Relaxed structures: I-42m NiSi3P4(102) on F-43m BeSe(110)

1 cell of NiSi3P4(102) on 4 of BeSe(110), with [010] along [001]; the film is strained by +0.0% and −0.1% in the plane and +0.2% along its normal. The learned potential PET-MAD placed the film on the substrate, for up to three pairs of terminations. DFT then relaxed up to 6 Å on each side of the interface, with the rest of the substrate held and the rest of the film rigid, and the same atoms of each slab alone.

The interface (40 Be, 13 Ni, 52 P, 40 Se and 39 Si atoms), relaxed in r2SCAN+rVV10:
184
Lattice="0 5.1555 0 -14.582 0 0 0 0 56" pbc="T T F"
Se -14.58 1.208 7.541
Se -10.934 1.208 7.541
Se -7.289 1.208 7.541
Se -3.643 1.208 7.541
Be -12.757 2.209 8.089
Be -9.112 2.209 8.089
Be -5.466 2.209 8.089
Be -1.821 2.209 8.089
Be -14.579 0.011 9.419
Be -10.934 0.011 9.419
Be -7.288 0.011 9.419
Be -3.643 0.011 9.419
Se -12.758 3.871 9.481
Se -9.112 3.871 9.481
Se -5.467 3.871 9.481
Se -1.821 3.871 9.481
Se -10.936 1.28 11.288
Se -7.29 1.28 11.288
Se -3.645 1.28 11.288
Se 0.001 1.28 11.288
Be -12.758 2.573 11.31
Be -9.112 2.573 11.31
Be -5.467 2.573 11.31
Be -1.821 2.573 11.31
Be -10.937 0 13.11
Be -7.291 0 13.11
Be -3.646 0 13.11
Be 0 0 13.11
Se -12.759 3.867 13.11
Se -9.114 3.867 13.11
Se -5.468 3.867 13.11
Se -1.823 3.867 13.11
Se -10.937 1.289 14.932
Se -7.291 1.289 14.932
Se -3.646 1.289 14.932
Se 0 1.289 14.932
Be -12.759 2.578 14.932
Be -9.114 2.578 14.932
Be -5.468 2.578 14.932
Be -1.823 2.578 14.932
Be -10.937 0 16.755
Be -7.291 0 16.755
Be -3.646 0 16.755
Be 0 0 16.755
Se -12.759 3.867 16.755
Se -9.114 3.867 16.755
Se -5.468 3.867 16.755
Se -1.823 3.867 16.755
Se -10.937 1.289 18.578
Se -7.291 1.289 18.578
Se -3.646 1.289 18.578
Se 0 1.289 18.578
Be -12.759 2.578 18.578
Be -9.114 2.578 18.578
Be -5.468 2.578 18.578
Be -1.823 2.578 18.578
Be -3.632 0.009 20.402
Be -0.01 0.015 20.405
Se -12.761 3.876 20.397
Se -9.113 3.864 20.401
Se -5.468 3.873 20.396
Se -1.823 3.876 20.377
Be -7.289 5.146 20.388
Be -10.944 5.151 20.386
Se -10.94 1.284 22.203
Se -7.289 1.278 22.223
Se -3.645 1.303 22.211
Se -0.003 1.312 22.208
Be -5.453 2.546 22.177
Be -12.774 2.562 22.195
Be -9.119 2.55 22.193
Be -1.823 2.633 22.233
Se -12.78 3.884 24.015
Se -9.109 3.918 24.007
Se -5.455 3.861 24.003
Se -1.825 3.91 23.998
Be -7.26 0.023 24.063
Be -3.58 0.046 24.07
Be -0.056 0.033 24.054
Be -10.976 0.075 24.074
P -3.544 1.304 25.809
P -0.091 1.27 25.789
P -10.967 1.211 25.872
P -7.31 1.252 25.853
Si -9.193 2.514 25.945
Si -12.813 2.481 25.965
Si -5.386 2.525 25.986
Ni -1.819 2.547 25.956
P -1.818 3.849 27.62
Ni -10.915 0.02 27.686
Si -3.599 0.06 27.666
Si -0.012 0.056 27.672
P -12.684 3.945 27.7
P -9.215 3.898 27.699
Si -7.29 5.088 27.743
P -5.413 3.84 27.81
P -10.957 1.244 29.445
P -7.208 1.337 29.531
P -3.7 1.353 29.512
Si -12.756 2.603 29.517
Si -9.124 2.561 29.54
Ni -5.469 2.579 29.531
Si -1.804 2.615 29.516
P -14.558 1.265 29.607
P -5.464 3.839 31.28
P -12.808 3.926 31.339
Ni -14.556 0.018 31.36
Si -10.913 0.021 31.357
Si -7.28 0.009 31.357
Si -3.625 0.014 31.35
P -9.091 3.823 31.431
P -1.72 3.926 31.374
P -14.572 1.261 33.109
P -10.829 1.348 33.204
P -7.335 1.348 33.168
Si -12.734 2.592 33.179
Ni -9.083 2.595 33.189
Si -5.44 2.599 33.186
Si -1.807 2.587 33.186
P -3.618 1.245 33.26
P -9.099 3.839 34.939
Si -14.549 0.021 35.015
Si -10.916 0.009 35.016
Si -7.261 0.014 35.009
Ni -3.61 0.018 35.019
P -5.356 3.926 35.033
P -1.862 3.926 34.998
P -12.727 3.823 35.09
P -10.97 1.348 36.827
P -3.626 1.261 36.768
Ni -12.719 2.595 36.848
Si -9.076 2.599 36.845
Si -5.443 2.587 36.845
Si -1.788 2.592 36.838
P -7.254 1.245 36.919
P -14.464 1.348 36.863
P -12.735 3.839 38.597
Si -14.552 0.009 38.675
Si -10.896 0.014 38.668
Ni -7.245 0.018 38.678
Si -3.603 0.021 38.674
P -1.78 3.823 38.748
P -8.991 3.926 38.692
P -5.497 3.926 38.656
P -7.262 1.261 40.427
P -3.518 1.348 40.522
P -0.024 1.348 40.486
Si -12.711 2.599 40.504
Si -9.078 2.587 40.504
Si -5.423 2.592 40.497
Ni -1.772 2.595 40.507
P -10.889 1.245 40.578
Si -14.532 0.014 42.327
Ni -10.881 0.018 42.337
Si -7.238 0.021 42.333
Si -3.605 0.009 42.334
P -1.788 3.839 42.256
P -9.133 3.926 42.315
P -5.416 3.823 42.407
P -12.627 3.926 42.351
P -10.941 1.248 44.097
P -7.238 1.348 44.145
P -3.564 1.369 44.132
P -14.496 1.315 44.195
Si -9.114 2.591 44.165
Si -12.704 2.668 44.198
Si -1.706 2.675 44.151
Ni -5.394 2.527 44.29
P -5.478 4.167 45.75
Si -3.507 0.006 45.97
P -12.868 3.981 46.034
P -1.564 3.974 45.996
Si -10.893 0.063 46.1
Si -7.422 0.189 46.091
P -9.096 3.81 46.071
Ni -14.542 0.435 46.215
Si -5.362 2.198 46.665
Si -1.509 2.023 47.132
Si -12.922 1.99 47.212
Ni -9.069 2.024 47.227
P -3.557 1.314 47.765
P -10.976 1.232 47.944
P -7.076 1.451 47.852
P -14.559 1.391 48.522

The strained slab of I-42m NiSi3P4(102) alone (13 Ni, 52 P and 39 Si atoms), relaxed in r2SCAN+rVV10:
104
Lattice="0 5.1555 0 -14.582 0 0 0 0 38.4" pbc="T T F"
P -10.937 1.316 7.548
P -14.523 1.199 8.069
P -3.82 1.419 8.13
P -7.335 1.314 8.268
Si -12.582 1.994 8.835
Ni -1.846 1.943 8.874
Si -9.387 2.027 8.891
Si -5.511 2.227 9.332
Ni -10.939 0.444 9.8
Si -0.035 0.079 9.939
Si -3.413 0.214 9.918
P -1.793 3.799 9.952
P -12.607 3.993 10.026
P -9.335 3.975 10.048
Si -7.36 0.004 10.069
P -5.386 4.171 10.277
Ni -5.475 2.553 11.749
P -10.977 1.305 11.815
P -3.659 1.341 11.88
P -7.288 1.369 11.904
Si -1.78 2.595 11.873
Si -12.758 2.667 11.855
Si -9.174 2.651 11.89
P -14.531 1.247 11.95
P -5.473 3.839 13.636
Ni -14.566 0.018 13.717
Si -10.923 0.021 13.713
Si -7.29 0.009 13.713
Si -3.635 0.014 13.707
P -12.818 3.926 13.695
P -1.73 3.926 13.731
P -9.101 3.823 13.787
P -7.345 1.348 15.525
P 0 1.261 15.466
Si -12.744 2.592 15.536
Ni -9.093 2.596 15.546
Si -5.45 2.599 15.543
Si -1.817 2.587 15.543
P -3.628 1.245 15.617
P -10.838 1.348 15.56
P -9.109 3.839 17.295
Si -14.558 0.021 17.372
Si -10.925 0.009 17.372
Si -7.27 0.014 17.366
Ni -3.619 0.018 17.375
P -12.736 3.823 17.446
P -5.365 3.926 17.39
P -1.871 3.926 17.354
P -3.636 1.261 19.125
P -14.474 1.348 19.219
P -10.98 1.348 19.184
Ni -12.728 2.596 19.205
Si -9.085 2.599 19.202
Si -5.452 2.587 19.202
Si -1.797 2.592 19.195
P -7.263 1.245 19.276
Si -14.561 0.009 21.031
Si -10.906 0.014 21.024
Ni -7.255 0.018 21.035
Si -3.612 0.021 21.031
P -12.744 3.839 20.954
P -9.001 3.926 21.049
P -5.507 3.926 21.013
P -1.79 3.823 21.105
P -7.271 1.261 22.784
P -0.034 1.348 22.843
P -10.899 1.245 22.935
P -3.527 1.348 22.878
Si -12.721 2.599 22.86
Si -9.088 2.587 22.861
Si -5.433 2.592 22.854
Ni -1.782 2.596 22.864
P -1.798 3.839 24.613
Si -14.541 0.014 24.683
Ni -10.89 0.018 24.693
Si -7.247 0.021 24.69
Si -3.615 0.009 24.69
P -12.636 3.926 24.708
P -9.142 3.926 24.672
P -5.425 3.823 24.764
P -10.95 1.248 26.453
P -7.247 1.348 26.501
P -3.573 1.369 26.488
Si -9.123 2.592 26.521
Si -1.716 2.675 26.508
P -14.505 1.315 26.552
Ni -5.403 2.527 26.647
Si -12.713 2.668 26.554
P -5.487 4.167 28.106
Si -3.516 0.006 28.327
Si -7.432 0.19 28.447
P -9.105 3.81 28.427
P -12.878 3.981 28.39
P -1.573 3.974 28.353
Si -10.902 0.063 28.457
Ni -14.551 0.435 28.572
Si -5.371 2.198 29.022
Si -1.518 2.023 29.488
Si -12.931 1.99 29.569
Ni -9.079 2.024 29.584
P -3.567 1.314 30.121
P -7.086 1.451 30.208
P -10.986 1.232 30.301
P -14.568 1.391 30.879
